Relaxed structures: P3121 Te(10-10) on I-42m Cu2ZnGeS4(110)

3 cells of Te(10-10) on 2 of Cu2ZnGeS4(110), with [1-21-3] along [1-10]; the film is strained by +2.3% and −3.5% in the plane and −0.2% along its normal. The learned potential PET-MAD placed the film on the substrate, for up to three pairs of terminations. DFT then relaxed up to 6 Å on each side of the interface, with the rest of the substrate held and the rest of the film rigid, and the same atoms of each slab alone.

The strained slab of P3121 Te(10-10) alone (Te54), relaxed in r2SCAN+rVV10:
54
Lattice="4.2816 6.0871 0 -8.6539 6.0871 0 0 0 34.56" pbc="T T F"
Te -7.22 5.588 6.699
Te -2.907 5.589 6.699
Te 1.404 5.589 6.699
Te -4.651 3.537 7.639
Te -0.34 3.536 7.639
Te -4.683 9.622 7.639
Te -7.154 7.595 8.636
Te -2.842 7.595 8.636
Te 1.47 7.596 8.636
Te -4.962 5.5 10.497
Te -0.651 5.499 10.497
Te 3.661 5.499 10.497
Te -2.39 3.428 11.496
Te 1.922 3.428 11.496
Te -2.42 9.515 11.496
Te -0.66 1.401 12.503
Te -5.002 7.488 12.503
Te -0.69 7.488 12.503
Te -7.136 5.467 14.332
Te -2.824 5.467 14.332
Te 1.488 5.467 14.332
Te -4.546 3.428 15.357
Te -0.234 3.428 15.357
Te -4.576 9.515 15.357
Te -7.158 7.488 16.364
Te -2.846 7.488 16.364
Te 1.465 7.488 16.364
Te -4.98 5.467 18.194
Te -0.668 5.467 18.194
Te 3.644 5.467 18.194
Te -2.39 3.428 19.219
Te 1.922 3.428 19.219
Te -2.42 9.515 19.219
Te -0.66 1.401 20.226
Te -5.002 7.488 20.226
Te -0.69 7.488 20.226
Te -7.136 5.467 22.055
Te -2.824 5.467 22.055
Te 1.488 5.467 22.055
Te -4.546 3.428 23.08
Te -0.234 3.428 23.08
Te -4.576 9.515 23.08
Te -7.176 7.46 24.073
Te -2.864 7.46 24.073
Te 1.448 7.46 24.073
Te -5.035 5.315 25.982
Te -0.723 5.315 25.982
Te 3.589 5.315 25.982
Te -2.447 3.283 27.075
Te 1.865 3.283 27.075
Te -2.477 9.37 27.075
Te -0.763 1.226 27.985
Te -5.105 7.313 27.985
Te -0.794 7.313 27.985
